Relaxed point defects in SeS3P2Br2Zn8 (P-4)

Each is one defect in a periodic cell, named by the atoms that it adds and removes. Nearby atoms may have rearranged, and its site needn't be the most stable one. Unless it was free, the lattice is the bulk crystal's, which may come from another functional.

Br in place of one Zn atom (Br9P8S12Se4Zn31, charge -3), loosely relaxed in r2SCAN:
64
Lattice="-11.202 0 0 0 -11.202 0 -5.601 -5.601 11.0655" pbc="T T T"
P -2.852 -8.379 0.126
Se -5.565 -11.196 0.161
Zn -10.043 -3.814 0.97
Zn -1.311 -1.63 1.234
Zn -9.911 -9.585 1.275
Zn -6.932 -7.238 1.256
Zn -1.333 -7.155 1.3
Zn -4.307 -3.964 1.259
Zn -6.982 -1.663 1.295
Zn -4.364 -9.476 1.425
Br -8.573 -5.488 1.885
S -11.177 -2.79 2.743
Br -8.437 -11.256 2.779
Br -2.823 -11.185 2.79
S -11.235 -8.409 2.79
Br -2.797 -5.551 2.771
S -5.62 -2.825 2.813
S -5.677 -8.307 2.947
Zn -4.394 -12.726 4.329
Zn -12.433 -9.695 4.341
Zn -12.338 -4.123 4.26
Zn -9.961 -12.771 4.364
Zn -6.898 -9.694 4.455
Zn -10.044 -7.341 4.522
Zn -4.495 -7.008 4.583
Zn -6.464 -4.01 4.681
Br -7.936 -6.038 4.794
S -13.84 -13.874 5.407
P -11.316 -11.312 5.502
S -8.35 -13.945 5.59
P -5.58 -11.219 5.559
S -8.612 -8.823 5.631
S -14.011 -8.451 5.568
P -11.272 -5.661 5.552
P -5.276 -5.458 5.992
Zn -9.406 -4.698 6.545
Zn -3.477 -4.394 6.582
Zn -7.064 -12.429 6.823
Zn -9.791 -10.29 6.778
Zn -4.117 -9.984 6.82
Zn -12.72 -6.903 6.789
Zn -12.728 -12.425 6.855
Br -5.598 -8.413 8.237
Br -11.228 -13.978 8.319
S -8.434 -11.285 8.319
S -14.036 -11.229 8.341
Br -11.211 -8.438 8.309
S -8.334 -5.616 8.33
Br -5.648 -13.949 8.379
S -13.797 -5.577 8.354
Zn -15.261 -6.791 9.649
Zn -7.297 -9.783 9.665
Zn -7.371 -15.444 9.824
Zn -9.588 -12.557 9.841
Zn -12.871 -9.855 9.835
Zn -9.518 -6.775 9.837
Zn -12.71 -15.504 9.89
Zn -15.236 -12.541 9.88
Se -5.755 -11.158 10.945
P -14.055 -8.238 10.92
Se -5.647 -16.763 11.045
Se -11.193 -11.196 11.039
P -13.996 -14.066 11.064
P -8.437 -8.376 11.057

Br in place of one Zn atom (Br9P8S12Se4Zn31, charge -2, atomic moments summing to 0.6 μB), loosely relaxed in r2SCAN:
64
Lattice="-11.202 0 0 0 -11.202 0 -5.601 -5.601 11.0655" pbc="T T T"
Se -0.023 -11.199 0.014
P -8.436 -8.408 0.032
Se -5.635 -5.601 0.042
Se -5.66 -11.121 0.06
P -2.857 -8.316 0.123
Zn -9.921 -3.962 1.184
Zn -1.309 -1.664 1.246
Zn -6.995 -1.569 1.201
Zn -9.924 -9.591 1.289
Zn -6.984 -7.207 1.324
Zn -1.288 -7.151 1.27
Zn -4.312 -3.955 1.285
Zn -4.353 -9.507 1.353
Br -8.522 -5.548 2.586
Br -8.468 -11.281 2.75
Br -2.61 -5.514 2.658
S -5.643 -2.675 2.691
Br -2.836 -11.196 2.778
S -11.261 -8.419 2.773
S -11.198 -2.814 2.777
S -5.705 -8.409 2.896
Zn -10.013 -12.758 4.346
Zn -4.378 -12.768 4.337
Zn -12.447 -9.712 4.314
Zn -12.386 -4.094 4.348
Zn -6.767 -3.991 4.336
Zn -6.919 -9.793 4.392
Zn -10.002 -7.275 4.412
Zn -4.408 -7.205 4.4
P -4.82 -5.081 4.977
S -8.655 -8.816 5.438
S -8.394 -13.986 5.535
S -13.905 -13.921 5.538
P -11.31 -11.286 5.507
P -5.582 -11.247 5.546
P -11.166 -5.635 5.528
S -14.012 -8.445 5.573
Br -7.329 -6.138 5.641
Zn -12.702 -6.82 6.731
Zn -9.386 -4.7 6.65
Zn -12.73 -12.421 6.819
Zn -7.109 -12.44 6.751
Zn -9.795 -10.199 6.76
Zn -4.153 -9.983 6.819
Zn -3.931 -4.293 6.851
Br -5.618 -8.368 8.193
Br -11.253 -13.977 8.308
Br -5.592 -14.05 8.292
S -8.429 -11.267 8.294
S -14.019 -11.198 8.304
Br -11.231 -8.422 8.296
S -13.962 -5.606 8.306
S -8.436 -5.569 8.516
Zn -7.249 -9.813 9.702
Zn -15.273 -6.931 9.723
Zn -12.828 -15.434 9.801
Zn -15.179 -12.513 9.823
Zn -9.634 -12.536 9.824
Zn -12.838 -9.87 9.814
Zn -9.602 -6.824 9.932
Zn -7.384 -15.481 9.979
Se -5.633 -11.171 10.967
P -14.051 -8.362 11
P -8.431 -8.411 11.064

S in place of one Br atom (Br7P8S13Se4Zn32, charge -1), relaxed in r2SCAN:
64
Lattice="-11.202 0 0 0 -11.202 0 -5.601 -5.601 11.0655" pbc="T T T"
Zn -4.312 -9.577 1.25
Zn -6.889 -7.226 1.243
Zn -9.891 -3.961 1.242
Zn -4.298 -3.969 1.247
Zn -6.913 -1.639 1.241
Zn -1.324 -1.647 1.241
Zn -9.907 -9.56 1.256
Zn -1.301 -7.254 1.256
Br -8.409 -11.196 2.777
Br -2.806 -11.202 2.782
S -11.199 -8.399 2.807
S -5.604 -8.401 2.806
Br -8.394 -5.594 2.782
Br -2.797 -5.607 2.778
S -11.206 -2.798 2.794
S -5.604 -2.798 2.802
Zn -9.989 -12.71 4.342
Zn -4.394 -12.717 4.339
Zn -12.423 -9.69 4.347
Zn -6.847 -9.676 4.348
Zn -9.978 -7.107 4.349
Zn -12.425 -4.095 4.337
Zn -6.809 -4.087 4.342
Zn -4.363 -7.132 4.35
P -11.185 -11.187 5.544
P -5.609 -11.193 5.537
S -13.978 -8.394 5.547
S -8.427 -8.412 5.545
P -11.223 -5.611 5.541
P -5.595 -5.611 5.537
S -8.399 -2.802 5.528
S -2.808 -2.806 5.532
Zn -12.729 -12.396 6.717
Zn -7.15 -12.389 6.74
Zn -4.07 -9.978 6.726
Zn -7.138 -6.821 6.72
Zn -9.683 -4.401 6.715
Zn -4.057 -4.421 6.744
Zn -9.89 -9.828 6.904
Zn -12.515 -6.969 6.903
Br -11.204 -14.001 8.267
Br -5.603 -14.002 8.261
S -13.977 -11.168 8.263
S -8.439 -11.178 8.255
S -11.197 -8.396 8.257
Br -5.603 -8.397 8.27
S -13.963 -5.624 8.261
S -8.432 -5.63 8.256
Zn -12.655 -9.687 9.604
Zn -9.746 -7.099 9.609
Zn -12.835 -15.517 9.821
Zn -7.277 -15.533 9.791
Zn -15.129 -12.474 9.796
Zn -9.56 -12.488 9.815
Zn -7.27 -9.903 9.811
Zn -15.138 -6.893 9.818
Se -11.219 -11.177 11.035
P -13.98 -8.431 11.033
P -8.437 -8.376 11.034
Se -11.184 -5.627 11.045
P -14.001 -13.998 11.062
P -8.407 -14.01 11.059
Se -5.605 -11.206 11.054
Se -5.607 -5.601 11.057

S in place of one Zn atom (Br8P8S13Se4Zn31, charge +2), loosely relaxed in r2SCAN:
64
Lattice="-11.202 0 0 0 -11.202 0 -5.601 -5.601 11.0655" pbc="T T T"
Se -5.641 -11.188 0.039
Se -5.669 -5.654 0.025
P -8.377 -2.781 0.036
S -9.834 -9.561 1.228
Zn -1.385 -7.114 1.154
Zn -9.92 -3.911 1.249
Zn -4.318 -9.551 1.262
Zn -4.258 -4.003 1.252
Zn -6.876 -1.672 1.347
Zn -6.99 -7.198 1.399
Zn -1.367 -1.641 1.387
S -11.146 -8.292 2.64
Br -2.79 -11.168 2.772
S -5.652 -8.437 2.802
Br -8.417 -5.585 2.775
Br -2.786 -5.613 2.775
S -5.533 -2.86 2.813
S -11.189 -2.789 2.824
Br -8.144 -11.468 3.025
Zn -12.397 -9.72 4.294
Zn -9.856 -7.117 4.338
Zn -4.399 -7.137 4.306
Zn -12.413 -4.1 4.321
Zn -9.922 -12.731 4.353
Zn -4.389 -12.743 4.353
Zn -6.781 -9.741 4.389
Zn -6.795 -4.063 4.363
P -11.175 -11.204 5.507
S -13.968 -8.406 5.469
S -8.365 -8.421 5.542
P -11.204 -5.662 5.483
P -5.594 -5.619 5.515
S -13.971 -2.808 5.519
P -5.547 -11.217 5.6
S -8.406 -2.847 5.586
Zn -12.694 -12.422 6.715
Zn -7.148 -12.401 6.727
Zn -9.693 -9.973 6.727
Zn -4.014 -9.976 6.728
Zn -12.691 -6.87 6.733
Zn -7.088 -6.824 6.742
Zn -9.672 -4.456 6.712
Zn -4.058 -4.395 6.662
S -13.999 -5.591 8.231
Br -11.291 -14.036 8.317
Br -5.594 -14.009 8.255
S -13.961 -11.204 8.27
S -8.429 -11.186 8.267
Br -11.205 -8.408 8.286
Br -5.563 -8.349 8.301
S -8.408 -5.631 8.269
Zn -7.317 -15.392 9.7
Zn -15.314 -12.433 9.662
Zn -12.846 -15.57 9.796
Zn -9.621 -12.49 9.781
Zn -12.845 -9.885 9.826
Zn -7.26 -9.84 9.753
Zn -15.07 -6.936 9.756
Zn -9.623 -6.885 9.809
Se -5.591 -16.661 11.044
P -8.45 -13.979 11.049
Se -5.613 -11.135 11.024
P -14.198 -13.978 11.063
P -8.393 -8.351 11.051

S in place of one Zn atom (Br8P8S13Se4Zn31, charge +1, atomic moments summing to 0.7 μB), relaxed in r2SCAN:
64
Lattice="-11.202 0 0 0 -11.202 0 -5.601 -5.601 11.0655" pbc="T T T"
Se -5.627 -11.209 0.034
P -2.803 -8.387 0.024
Se -5.654 -5.666 0.034
P -8.374 -2.804 0.032
S -9.845 -9.605 0.985
Zn -4.307 -9.564 1.264
Zn -7.015 -7.285 1.316
Zn -1.325 -7.205 1.286
Zn -9.906 -3.959 1.255
Zn -4.263 -3.995 1.269
Zn -1.33 -1.614 1.343
Zn -6.91 -1.655 1.354
Br -2.782 -11.182 2.77
S -5.657 -8.437 2.79
Br -8.397 -5.624 2.769
Br -2.816 -5.575 2.797
S -11.178 -2.777 2.803
S -5.549 -2.839 2.813
S -11.288 -8.213 2.927
Br -8.194 -11.415 2.999
Zn -9.934 -12.705 4.347
Zn -4.387 -12.717 4.342
Zn -4.414 -7.132 4.302
Zn -12.415 -4.069 4.318
Zn -12.401 -9.657 4.36
Zn -6.805 -9.732 4.376
Zn -9.922 -7.083 4.401
Zn -6.802 -4.064 4.354
S -13.987 -13.995 5.523
P -11.193 -11.201 5.526
S -2.821 -8.399 5.521
P -11.2 -5.573 5.542
P -5.607 -5.615 5.521
P -5.556 -11.201 5.586
S -8.376 -8.41 5.556
S -8.4 -2.824 5.57
Zn -12.712 -12.414 6.718
Zn -7.135 -12.399 6.72
Zn -9.691 -9.979 6.737
Zn -12.708 -6.841 6.696
Zn -7.105 -6.819 6.742
Zn -4.073 -4.385 6.669
Zn -4.054 -9.968 6.76
Zn -9.678 -4.377 6.756
Br -5.607 -14 8.234
S -13.991 -5.601 8.209
Br -11.227 -13.999 8.307
S -13.968 -11.19 8.27
S -8.418 -11.201 8.274
Br -11.204 -8.398 8.283
Br -5.587 -8.383 8.298
S -8.417 -5.619 8.271
Zn -12.767 -15.574 9.721
Zn -7.306 -15.403 9.709
Zn -15.287 -12.444 9.673
Zn -15.05 -6.984 9.71
Zn -9.574 -12.497 9.827
Zn -12.822 -9.898 9.827
Zn -7.245 -9.891 9.792
Zn -9.605 -6.9 9.813
P -14.118 -14.044 10.9
Se -5.541 -5.526 10.884
Se -5.611 -11.196 11.062
P -8.38 -8.369 11.058

Se in place of one Br atom (Br7P8S12Se5Zn32, charge -1), relaxed in r2SCAN:
64
Lattice="-11.202 0 0 0 -11.202 0 -5.601 -5.601 11.0655" pbc="T T T"
P -8.406 -8.403 0.001
Zn -4.293 -3.965 1.245
Zn -6.914 -1.643 1.237
Zn -1.31 -1.648 1.248
Zn -9.907 -9.564 1.263
Zn -4.306 -9.57 1.257
Zn -6.899 -7.239 1.254
Zn -1.302 -7.248 1.262
Zn -9.906 -3.964 1.25
Br -8.402 -11.198 2.779
Br -2.8 -11.204 2.781
S -11.199 -8.396 2.807
S -5.602 -8.399 2.805
Br -8.4 -5.594 2.781
Br -2.802 -5.606 2.781
S -11.206 -2.8 2.799
S -5.606 -2.8 2.798
Zn -9.985 -12.719 4.335
Zn -4.392 -12.718 4.33
Zn -12.417 -9.69 4.347
Zn -6.833 -9.678 4.341
Zn -9.979 -7.105 4.35
Zn -4.372 -7.126 4.346
Zn -12.43 -4.087 4.333
Zn -6.814 -4.089 4.335
P -11.184 -11.202 5.533
P -5.604 -11.197 5.529
S -13.991 -8.398 5.529
S -8.409 -8.407 5.528
P -11.227 -5.6 5.53
P -5.596 -5.603 5.533
S -8.399 -2.805 5.525
S -2.806 -2.797 5.527
Zn -12.724 -12.395 6.723
Zn -7.135 -12.401 6.731
Zn -4.074 -9.977 6.722
Zn -7.132 -6.819 6.72
Zn -9.689 -4.4 6.719
Zn -4.071 -4.395 6.738
Zn -9.828 -9.871 6.854
Zn -12.581 -6.929 6.856
Br -11.2 -14 8.272
Br -5.603 -13.997 8.262
S -13.997 -11.183 8.262
S -8.416 -11.194 8.251
Se -11.207 -8.408 8.26
Br -5.602 -8.396 8.269
S -13.987 -5.602 8.257
S -8.415 -5.615 8.258
Zn -12.706 -9.756 9.668
Zn -9.705 -7.048 9.658
Zn -12.837 -15.513 9.816
Zn -7.261 -15.518 9.789
Zn -15.143 -12.488 9.799
Zn -9.554 -12.487 9.814
Zn -7.265 -9.9 9.805
Zn -15.14 -6.892 9.814
P -14 -8.43 11.048
P -8.419 -8.376 11.044
P -8.402 -14.008 11.062
Se -11.21 -11.198 11.06
Se -5.605 -11.209 11.054
Se -11.19 -5.61 11.062
Se -5.606 -5.599 11.058

Se in place of one Zn atom (Br8P8S12Se5Zn31, charge +2), loosely relaxed in r2SCAN:
64
Lattice="-11.202 0 0 0 -11.202 0 -5.601 -5.601 11.0655" pbc="T T T"
Se -5.631 -11.19 0.03
Se -5.656 -5.653 0.012
P -8.378 -2.784 0.025
Zn -1.394 -7.108 1.157
Zn -4.264 -4.01 1.241
Se -9.846 -9.634 1.314
Zn -4.314 -9.557 1.269
Zn -9.912 -3.913 1.255
Zn -6.853 -1.687 1.314
Zn -6.965 -7.191 1.39
Zn -1.376 -1.649 1.362
S -11.216 -8.241 2.723
Br -2.79 -11.168 2.773
S -5.636 -8.423 2.808
Br -8.417 -5.589 2.779
Br -2.794 -5.61 2.772
S -5.526 -2.862 2.804
S -11.196 -2.782 2.814
Br -8.091 -11.484 3.045
Zn -4.385 -12.736 4.343
Zn -12.42 -9.705 4.323
Zn -4.394 -7.125 4.32
Zn -12.426 -4.087 4.315
Zn -6.798 -4.061 4.349
Zn -9.934 -12.74 4.355
Zn -6.755 -9.709 4.41
Zn -9.871 -7.089 4.37
P -11.172 -11.197 5.497
S -8.369 -8.412 5.538
S -2.782 -8.405 5.493
P -11.221 -5.634 5.498
P -5.596 -5.605 5.516
S -13.976 -2.801 5.519
P -5.542 -11.218 5.6
S -8.404 -2.843 5.582
Zn -12.692 -12.417 6.703
Zn -7.143 -12.401 6.724
Zn -9.692 -9.972 6.727
Zn -4.022 -9.981 6.749
Zn -12.695 -6.866 6.733
Zn -7.092 -6.813 6.732
Zn -9.686 -4.433 6.719
Zn -4.063 -4.385 6.669
S -13.996 -5.59 8.229
Br -11.277 -14.033 8.302
Br -5.589 -14.006 8.261
S -13.956 -11.215 8.272
S -8.429 -11.194 8.26
Br -11.205 -8.411 8.281
Br -5.571 -8.362 8.288
S -8.417 -5.63 8.257
Zn -7.328 -15.388 9.679
Zn -15.303 -12.436 9.678
Zn -7.256 -9.856 9.749
Zn -15.076 -6.951 9.734
Zn -12.837 -15.566 9.789
Zn -9.612 -12.5 9.776
Zn -12.84 -9.891 9.821
Zn -9.618 -6.889 9.803
Se -5.644 -16.741 10.983
P -14.127 -13.963 11.045
Se -5.607 -11.139 11.03
P -8.401 -8.369 11.039
P -8.446 -13.986 11.051

Se in place of one Zn atom (Br8P8S12Se5Zn31, charge +1, atomic moments summing to 0.7 μB), loosely relaxed in r2SCAN:
64
Lattice="-11.202 0 0 0 -11.202 0 -5.601 -5.601 11.0655" pbc="T T T"
Se -5.623 -11.202 0.033
P -2.804 -8.402 0.004
Se -5.636 -5.675 0.014
P -8.362 -2.814 0.022
Se -9.999 -9.55 1.166
Zn -1.36 -7.144 1.227
Zn -4.305 -9.561 1.267
Zn -4.294 -4.013 1.252
Zn -9.906 -3.941 1.25
Zn -6.878 -1.675 1.328
Zn -1.344 -1.655 1.292
Zn -6.968 -7.242 1.356
Br -2.759 -11.175 2.764
S -5.629 -8.427 2.813
Br -8.393 -5.599 2.783
Br -2.818 -5.58 2.785
S -5.544 -2.85 2.814
S -11.187 -2.777 2.796
S -11.269 -8.14 2.889
Br -8.159 -11.444 2.983
Zn -9.924 -12.717 4.335
Zn -4.375 -12.731 4.337
Zn -12.392 -9.649 4.337
Zn -4.396 -7.12 4.328
Zn -12.417 -4.064 4.312
Zn -6.796 -9.735 4.37
Zn -9.883 -7.044 4.422
Zn -6.802 -4.069 4.358
S -13.982 -14 5.531
P -11.181 -11.196 5.495
S -8.37 -8.411 5.546
S -2.793 -8.39 5.519
P -11.21 -5.567 5.538
P -5.597 -5.605 5.537
P -5.547 -11.212 5.571
S -8.394 -2.823 5.575
Zn -12.689 -12.414 6.709
Zn -7.111 -12.408 6.727
Zn -9.691 -9.979 6.724
Zn -4.035 -9.979 6.731
Zn -12.693 -6.832 6.724
Zn -7.099 -6.818 6.746
Zn -9.691 -4.371 6.748
Zn -4.064 -4.386 6.701
S -13.986 -5.597 8.241
S -8.438 -5.624 8.248
Br -11.26 -14.012 8.318
Br -5.59 -14.006 8.272
S -13.959 -11.194 8.253
S -8.418 -11.206 8.255
Br -11.209 -8.408 8.273
Br -5.578 -8.411 8.263
Zn -7.309 -15.45 9.714
Zn -15.257 -12.433 9.694
Zn -15.067 -6.995 9.719
Zn -12.836 -15.561 9.81
Zn -9.572 -12.52 9.791
Zn -12.821 -9.914 9.821
Zn -7.262 -9.876 9.769
Zn -9.613 -6.897 9.801
Se -5.646 -5.679 10.85
P -14.091 -13.961 10.998
Se -5.61 -11.162 11.037
P -8.427 -8.394 11.046

P in place of one Br atom (Br7P9S12Se4Zn32, charge -2), relaxed in r2SCAN:
64
Lattice="-11.202 0 0 0 -11.202 0 -5.601 -5.601 11.0655" pbc="T T T"
P -8.402 -8.4 0.005
Zn -4.312 -9.574 1.249
Zn -6.884 -7.227 1.244
Zn -9.904 -3.965 1.247
Zn -4.292 -3.958 1.205
Zn -6.914 -1.64 1.206
Zn -1.309 -1.643 1.243
Zn -9.91 -9.555 1.269
Zn -1.299 -7.253 1.267
Br -8.409 -11.196 2.773
Br -2.802 -11.2 2.788
S -11.203 -8.399 2.822
S -5.601 -8.4 2.802
Br -8.397 -5.594 2.786
Br -2.8 -5.601 2.772
S -11.208 -2.802 2.793
S -5.603 -2.8 2.782
Zn -9.984 -12.731 4.335
Zn -4.401 -12.717 4.326
Zn -6.844 -9.669 4.344
Zn -12.43 -4.078 4.339
Zn -6.797 -4.09 4.33
Zn -12.412 -9.694 4.391
Zn -9.985 -7.106 4.385
Zn -4.361 -7.141 4.35
S -2.819 -14 5.53
P -11.158 -11.212 5.542
P -5.613 -11.196 5.528
S -13.989 -8.392 5.537
S -8.412 -8.416 5.53
P -11.247 -5.594 5.54
P -5.591 -5.613 5.532
S -8.389 -2.812 5.523
Zn -12.729 -12.379 6.715
Zn -7.147 -12.391 6.743
Zn -4.06 -9.988 6.713
Zn -7.143 -6.823 6.714
Zn -9.679 -4.423 6.714
Zn -4.062 -4.417 6.75
Zn -9.952 -9.801 6.964
Zn -12.455 -6.997 6.966
Br -11.204 -14.003 8.27
Br -5.604 -14 8.259
S -13.997 -11.186 8.263
S -8.43 -11.2 8.253
P -11.202 -8.4 8.266
Br -5.6 -8.4 8.263
S -13.975 -5.602 8.259
S -8.409 -5.617 8.259
Zn -12.631 -9.634 9.556
Zn -9.784 -7.151 9.556
Zn -12.836 -15.524 9.827
Zn -7.278 -15.528 9.794
Zn -15.128 -12.477 9.799
Zn -9.569 -12.475 9.823
Zn -7.296 -9.902 9.81
Zn -15.112 -6.894 9.817
Se -11.233 -11.182 11.046
P -13.995 -8.453 11.039
P -8.421 -8.345 11.03
P -8.406 -14.003 11.063
Se -5.613 -11.209 11.051
Se -11.174 -5.613 11.054
Se -5.597 -5.595 11.054

P in place of one Br atom (Br7P9S12Se4Zn32, charge -1, atomic moments summing to 0.6 μB), relaxed in r2SCAN:
64
Lattice="-11.202 0 0 0 -11.202 0 -5.601 -5.601 11.0655" pbc="T T T"
P -8.407 -8.405 0.007
P -2.804 -8.412 0.004
Se -11.206 -5.607 0.014
Zn -4.313 -9.597 1.24
Zn -9.874 -3.961 1.24
Zn -4.298 -3.972 1.222
Zn -6.898 -1.641 1.208
Zn -1.313 -1.639 1.24
Zn -9.91 -9.564 1.267
Zn -1.308 -7.252 1.28
Zn -6.895 -7.24 1.254
Br -8.405 -11.211 2.777
Br -2.789 -11.199 2.791
S -11.203 -8.408 2.82
S -5.608 -8.421 2.799
Br -8.407 -5.593 2.784
Br -2.796 -5.59 2.776
S -11.174 -2.754 2.804
S -5.604 -2.796 2.784
Zn -4.398 -12.711 4.32
Zn -6.848 -9.676 4.35
Zn -4.373 -7.135 4.336
Zn -12.409 -4.07 4.327
Zn -6.818 -4.079 4.319
Zn -9.956 -12.678 4.37
Zn -12.444 -9.664 4.379
Zn -9.991 -7.113 4.376
S -8.395 -13.996 5.537
P -5.609 -11.194 5.528
S -14.007 -8.381 5.549
P -11.241 -5.601 5.539
P -5.597 -5.599 5.511
S -2.806 -2.789 5.51
P -11.194 -11.157 5.589
S -8.422 -8.415 5.558
Zn -12.747 -12.4 6.727
Zn -4.08 -9.973 6.722
Zn -7.123 -6.812 6.712
Zn -9.687 -4.41 6.711
Zn -4.067 -4.397 6.718
Zn -7.109 -12.41 6.752
Zn -9.836 -9.833 6.992
Zn -12.516 -6.955 6.953
S -13.992 -5.581 8.249
S -8.408 -5.616 8.247
Br -11.211 -13.995 8.265
Br -5.598 -14.01 8.266
S -14.023 -11.2 8.265
S -8.403 -11.216 8.274
P -11.262 -8.411 8.257
Br -5.606 -8.397 8.266
Zn -12.662 -9.731 9.548
Zn -9.719 -7.146 9.525
Zn -12.839 -15.515 9.82
Zn -7.271 -15.527 9.793
Zn -15.15 -12.49 9.812
Zn -9.577 -12.496 9.83
Zn -7.26 -9.906 9.828
Zn -15.131 -6.891 9.791
P -13.974 -8.433 11.008
P -8.427 -8.369 11.029
Se -11.172 -5.64 11.005
Se -5.598 -5.601 11.048
Se -11.235 -11.196 11.051

P in place of one Zn atom (Br8P9S12Se4Zn31, charge +3), loosely relaxed in r2SCAN:
64
Lattice="-11.202 0 0 0 -11.202 0 -5.601 -5.601 11.0655" pbc="T T T"
Se -5.587 -11.186 0.008
P -8.49 -8.427 0.028
P -2.846 -8.39 0.001
P -8.404 -2.804 0.018
Se -11.098 -11.038 0.088
Zn -1.35 -7.146 1.127
P -9.838 -9.565 1.236
Zn -4.278 -3.996 1.238
Zn -6.761 -1.753 1.151
Zn -4.307 -9.556 1.286
Zn -9.892 -3.943 1.296
Zn -6.942 -7.179 1.367
Zn -1.399 -1.675 1.422
Br -8.55 -10.919 2.62
S -11.003 -8.485 2.565
Br -2.795 -11.178 2.795
S -5.608 -8.384 2.798
Br -8.398 -5.599 2.786
Br -2.747 -5.637 2.757
S -11.202 -2.812 2.831
S -5.573 -2.819 2.794
Zn -4.377 -12.753 4.344
Zn -4.358 -7.087 4.299
Zn -12.441 -4.132 4.329
Zn -6.789 -4.073 4.344
Zn -12.552 -9.841 4.445
Zn -6.734 -9.585 4.418
Zn -9.815 -7.086 4.379
Zn -10.09 -12.848 4.475
P -5.629 -11.237 5.509
S -2.813 -8.415 5.514
P -11.205 -5.668 5.485
P -5.582 -5.603 5.516
S -13.972 -2.8 5.516
S -8.403 -2.825 5.539
P -11.165 -11.2 5.581
S -8.355 -8.398 5.588
Zn -7.165 -12.399 6.733
Zn -4.113 -10.01 6.725
Zn -12.681 -6.881 6.739
Zn -9.677 -4.45 6.703
Zn -4.045 -4.392 6.663
Zn -12.696 -12.448 6.766
Zn -9.681 -9.946 6.787
Zn -7.052 -6.802 6.772
Br -5.6 -14.008 8.246
S -13.984 -5.59 8.223
Br -11.27 -14.054 8.316
S -14.043 -11.267 8.276
S -8.411 -11.195 8.284
Br -11.208 -8.406 8.293
Br -5.555 -8.357 8.308
S -8.365 -5.589 8.273
Zn -7.281 -15.344 9.7
Zn -15.333 -12.51 9.743
Zn -15.048 -6.933 9.733
Zn -12.818 -15.575 9.779
Zn -9.61 -12.495 9.793
Zn -12.892 -9.921 9.787
Zn -7.24 -9.855 9.775
Zn -9.557 -6.881 9.784
Se -11.265 -11.232 11.058
Se -16.797 -11.14 11.057
P -8.387 -8.363 11.056

P in place of one Zn atom (Br8P9S12Se4Zn31, charge +1), relaxed in r2SCAN:
64
Lattice="-11.202 0 0 0 -11.202 0 -5.601 -5.601 11.0655" pbc="T T T"
Se -5.644 -11.19 0.022
Se -11.19 -11.012 0.001
P -8.624 -8.392 0.038
Se -5.667 -5.646 0.028
P -8.381 -2.773 0.026
Zn -1.379 -7.13 1.113
Zn -4.322 -9.553 1.248
Zn -7.017 -7.248 1.334
Zn -4.239 -4.027 1.25
Zn -9.917 -3.91 1.25
Zn -6.849 -1.692 1.326
Zn -1.316 -1.591 1.305
P -9.825 -9.645 1.398
S -11.18 -8.346 2.577
Br -2.798 -11.166 2.76
S -5.646 -8.424 2.79
Br -8.42 -5.574 2.773
Br -2.772 -5.631 2.773
S -5.51 -2.878 2.809
S -11.199 -2.771 2.805
Br -8.033 -11.572 3.109
Zn -9.921 -12.744 4.349
Zn -4.389 -12.731 4.348
Zn -12.403 -9.707 4.268
Zn -9.914 -7.122 4.296
Zn -4.394 -7.135 4.302
Zn -12.41 -4.084 4.317
Zn -6.751 -9.724 4.391
Zn -6.799 -4.066 4.359
P -11.178 -11.199 5.484
S -13.964 -8.4 5.474
S -8.384 -8.42 5.505
P -11.203 -5.644 5.476
P -5.591 -5.619 5.517
S -13.977 -2.804 5.523
P -5.519 -11.198 5.615
S -8.405 -2.857 5.604
Zn -12.687 -12.417 6.713
Zn -7.127 -12.399 6.72
Zn -9.698 -9.97 6.716
Zn -12.706 -6.83 6.724
Zn -7.105 -6.825 6.723
Zn -9.695 -4.452 6.728
Zn -4.062 -4.396 6.688
Zn -3.994 -9.968 6.761
Br -5.6 -14 8.248
Br -11.293 -14.039 8.307
S -13.95 -11.214 8.284
S -8.43 -11.186 8.252
Br -11.207 -8.397 8.27
Br -5.564 -8.343 8.292
S -14.002 -5.588 8.255
S -8.409 -5.637 8.266
Zn -7.303 -15.403 9.707
Zn -15.277 -12.453 9.721
Zn -7.267 -9.827 9.739
Zn -9.643 -12.488 9.763
Zn -12.84 -9.878 9.825
Zn -15.114 -6.884 9.815
Zn -9.615 -6.889 9.815
Zn -12.921 -15.529 9.875
P -8.468 -13.976 11.02
Se -5.623 -11.118 11.008
P -8.393 -8.355 11.061

P in place of one Zn atom (Br8P9S12Se4Zn31, charge +2, atomic moments summing to 0.7 μB), relaxed in r2SCAN:
64
Lattice="-11.202 0 0 0 -11.202 0 -5.601 -5.601 11.0655" pbc="T T T"
Se -5.63 -11.19 0.032
Se -11.17 -11.037 0.031
P -8.551 -8.403 0.022
Se -5.664 -5.639 0.019
P -8.392 -2.779 0.031
Zn -1.375 -7.13 1.13
P -9.898 -9.565 1.234
Zn -4.272 -3.994 1.239
Zn -4.321 -9.553 1.262
Zn -9.913 -3.91 1.272
Zn -6.87 -1.673 1.313
Zn -6.978 -7.213 1.362
Zn -1.363 -1.644 1.376
S -11.096 -8.424 2.57
Br -2.8 -11.172 2.774
S -5.636 -8.419 2.801
Br -8.413 -5.589 2.771
Br -2.766 -5.627 2.763
S -11.188 -2.776 2.828
S -5.545 -2.843 2.807
Br -8.219 -11.341 2.936
Zn -12.458 -9.782 4.336
Zn -9.849 -7.111 4.339
Zn -4.383 -7.122 4.301
Zn -12.41 -4.103 4.322
Zn -4.378 -12.75 4.354
Zn -9.932 -12.736 4.364
Zn -6.762 -9.709 4.389
Zn -6.794 -4.068 4.352
P -11.165 -11.207 5.528
S -8.362 -8.422 5.542
S -2.776 -8.414 5.479
P -11.202 -5.666 5.475
P -5.587 -5.612 5.514
S -13.967 -2.81 5.519
P -5.556 -11.227 5.585
S -8.397 -2.839 5.575
Zn -12.693 -12.429 6.729
Zn -7.15 -12.398 6.734
Zn -9.69 -9.961 6.747
Zn -4.039 -9.98 6.742
Zn -12.689 -6.866 6.731
Zn -7.087 -6.815 6.735
Zn -9.685 -4.45 6.701
Zn -4.047 -4.403 6.67
S -13.985 -5.589 8.237
Br -11.278 -14.039 8.304
Br -5.596 -14.003 8.25
S -13.987 -11.238 8.291
S -8.423 -11.188 8.276
Br -11.205 -8.405 8.286
Br -5.56 -8.349 8.296
S -8.396 -5.618 8.266
Zn -7.309 -15.37 9.685
Zn -15.324 -12.462 9.719
Zn -12.856 -15.549 9.822
Zn -9.627 -12.488 9.783
Zn -12.859 -9.891 9.824
Zn -7.258 -9.839 9.762
Zn -15.077 -6.907 9.771
Zn -9.605 -6.881 9.809
P -8.455 -13.984 11.045
Se -5.613 -11.129 11.045
P -8.393 -8.353 11.057
